Relaxed surfaces of Co2TaSn (Fm-3m)

Miller indices refer to the conventional cell with roughly a = 6.1 Å. A slab's termination, or an adsorbate's site, needn't be the most stable one. Unless it was free, the lattice is the bulk crystal's, which may come from another functional.

A (110) slab (10 Co, 5 Sn and 5 Ta atoms, net moment 11.4 μB), relaxed in r2SCAN with the first 4 atoms held:
20
Lattice="4.3482 0 0 0 6.1493 0 0 0 23.5964" pbc="T T F"
Ta 0 0 11.798
Co 2.174 1.537 11.798
Sn 0 3.075 11.798
Co 2.174 4.612 11.798
Sn 0 3.075 7.13
Ta 0 0 7.566
Co 2.174 1.498 7.622
Co 2.174 4.652 7.622
Co 0 1.555 9.616
Ta 2.174 3.075 9.564
Co 0 4.594 9.616
Sn 2.174 0 9.678
Sn 2.174 0 13.919
Co 0 1.555 13.981
Ta 2.174 3.075 14.032
Co 0 4.594 13.981
Ta 0 0 16.03
Co 2.174 1.498 15.974
Co 2.174 4.652 15.974
Sn 0 3.075 16.467

A (331) slab (32 Co, 16 Sn and 16 Ta atoms, net moment 36.1 μB), relaxed in r2SCAN:
64
Lattice="8.6964 0 0 2.1741 9.4767 0 0 0 26.186" pbc="T T F"
Sn 4.345 2.913 7.543
Co 2.233 1.429 8.076
Co 6.455 1.433 8.082
Ta 4.348 0.035 8.304
Ta 2.17 9.448 8.351
Sn 2.157 6.414 8.545
Sn 6.53 6.448 8.581
Co 4.335 8.03 8.658
Co 8.705 8.039 8.664
Co 4.348 4.992 9.301
Ta 2.15 3.551 9.447
Co 8.69 5.03 9.372
Ta 6.541 3.554 9.453
Co 8.696 2.042 9.788
Co 4.347 1.931 10.043
Sn 2.158 0.511 10.381
Sn 6.535 0.515 10.385
Co 2.173 8.448 10.612
Co 6.518 8.466 10.648
Ta 4.351 6.955 10.925
Ta 8.69 6.957 10.937
Co 2.179 5.521 11.295
Co 6.517 5.506 11.332
Sn 8.696 3.956 11.648
Sn 4.349 3.986 11.654
Co 2.189 2.511 12.057
Co 6.507 2.516 12.065
Ta 8.696 0.996 12.404
Ta 4.348 0.98 12.453
Co 4.348 8.972 12.778
Co 8.697 8.986 12.786
Sn 2.173 7.485 13.087
Sn 6.523 7.478 13.099
Co 4.348 5.991 13.408
Co 8.696 5.977 13.4
Ta 2.174 4.507 13.733
Ta 6.523 4.49 13.782
Co 4.333 2.976 14.129
Co 8.711 2.97 14.121
Sn 2.173 1.5 14.532
Sn 6.523 1.53 14.538
Co 6.518 9.442 14.891
Co 2.179 9.457 14.854
Ta 8.703 8.006 15.249
Ta 4.345 8.008 15.261
Co 2.179 6.497 15.538
Co 6.524 6.515 15.574
Sn 4.364 4.976 15.805
Sn 8.684 4.971 15.801
Co 2.176 3.556 16.143
Co 6.523 3.445 16.398
Ta 4.372 1.935 16.739
Ta 8.678 1.933 16.733
Co 6.529 0.457 16.814
Co 2.175 0.495 16.885
Co 4.361 6.934 17.528
Co 8.688 6.925 17.522
Sn 2.166 8.515 17.605
Sn 6.54 8.55 17.641
Ta 6.527 5.515 17.834
Ta 2.175 5.451 17.882
Co 4.29 4.057 18.11
Co 8.763 4.053 18.104
Sn 2.177 2.574 18.643

A (531) slab (20 Co, 10 Sn and 10 Ta atoms, net moment 20.5 μB), relaxed in r2SCAN with the first 16 atoms held:
40
Lattice="7.5313 0 0 -1.2552 7.426 0 0 0 25.0344" pbc="T T F"
Co 3.766 7.002 10.568
Ta 3.766 1.91 10.828
Co 2.51 4.243 11.088
Sn 1.255 6.577 11.348
Co 1.255 1.485 11.608
Ta 0 3.819 11.868
Co 6.276 6.153 12.127
Sn 6.276 1.061 12.387
Co 5.021 3.395 12.647
Ta 3.766 5.729 12.907
Co 3.766 0.637 13.167
Sn 2.51 2.97 13.427
Co 1.255 5.304 13.687
Ta 1.255 0.212 13.946
Co 0 2.546 14.206
Sn 6.276 4.88 14.466
Co 7.259 1.218 7.755
Sn 4.761 0.838 7.939
Ta 6.202 3.501 7.963
Co 5.065 6 8.146
Co 3.894 3.277 8.762
Sn 1.374 2.812 8.861
Ta 2.568 5.516 8.861
Co 2.479 0.387 9.128
Co 0.021 5.086 9.497
Ta 0.026 0.016 9.768
Co 6.266 2.339 10.086
Sn 5.065 4.722 10.394
Co 5.006 7.219 14.713
Ta 5.032 2.102 14.991
Co 3.766 4.53 15.16
Co 2.528 1.754 15.684
Sn 2.373 6.757 15.807
Ta 1.23 4.014 16.02
Co -0.144 6.275 16.117
Co 6.335 3.6 16.641
Sn 0.167 1.276 16.809
Ta 5.022 6.016 16.894
Co 5.186 0.904 17.047
Sn 3.815 3.295 17.516

A (211) slab (18 Co, 9 Sn and 9 Ta atoms, net moment 17.2 μB), relaxed in r2SCAN:
36
Lattice="4.3482 0 0 0 10.6509 0 0 0 24.9418" pbc="T T F"
Sn 2.174 8.972 7.407
Ta 2.174 3.429 7.683
Co 2.174 6.315 7.721
Co 2.174 0.933 7.766
Sn 0 5.293 8.396
Ta 0 0.001 8.647
Co 0 2.606 8.701
Co 0 8.012 8.756
Ta 2.174 7.092 9.887
Co 2.174 4.436 9.988
Co 2.174 9.743 10.03
Sn 2.174 1.75 10.072
Co 0 0.852 11.246
Ta 0 3.581 11.202
Co 0 6.176 11.171
Sn 0 8.847 11.203
Ta 2.174 0 12.471
Co 2.174 2.672 12.485
Sn 2.174 5.325 12.471
Co 2.174 7.979 12.457
Sn 0 1.804 13.738
Ta 0 7.07 13.739
Co 0 9.799 13.696
Co 0 4.475 13.771
Co 2.174 0.908 14.912
Sn 2.174 8.901 14.87
Co 2.174 6.215 14.953
Ta 2.174 3.559 15.054
Co 0 2.639 16.186
Co 0 8.045 16.241
Ta 0 10.65 16.295
Sn 0 5.358 16.545
Co 2.174 4.336 17.221
Co 2.174 9.718 17.176
Ta 2.174 7.222 17.259
Sn 2.174 1.679 17.535

A (331) slab (16 Co, 8 Sn and 8 Ta atoms, net moment 18.2 μB), relaxed in r2SCAN with the first 12 atoms held:
32
Lattice="4.3482 0 0 2.1741 9.4767 0 0 0 25.8333" pbc="T T F"
Co 2.174 5.487 10.977
Sn 4.348 3.99 11.33
Co 2.174 2.494 11.682
Ta 4.348 0.998 12.035
Co 4.348 8.978 12.388
Sn 2.174 7.482 12.74
Co 4.348 5.985 13.093
Ta 2.174 4.489 13.446
Co 4.348 2.993 13.798
Sn 2.174 1.496 14.151
Co 0 0 14.504
Ta 4.348 7.98 14.856
Co 2.336 1.325 7.616
Ta 2.18 9.459 7.996
Sn 2.184 6.384 8.181
Co 4.37 7.993 8.347
Co 4.346 5.008 9.019
Ta 2.17 3.526 9.189
Co 4.336 2.058 9.496
Sn 2.167 0.517 9.99
Co 2.181 8.42 10.304
Ta 4.353 6.948 10.577
Co 2.174 6.494 15.201
Sn 4.348 4.983 15.478
Co 2.174 3.518 15.829
Ta 4.348 1.929 16.375
Co 2.175 0.511 16.533
Co 4.348 6.901 17.182
Sn 2.175 8.491 17.214
Ta 2.174 5.442 17.55
Co 4.349 4.025 17.743
Sn 2.175 2.593 18.337
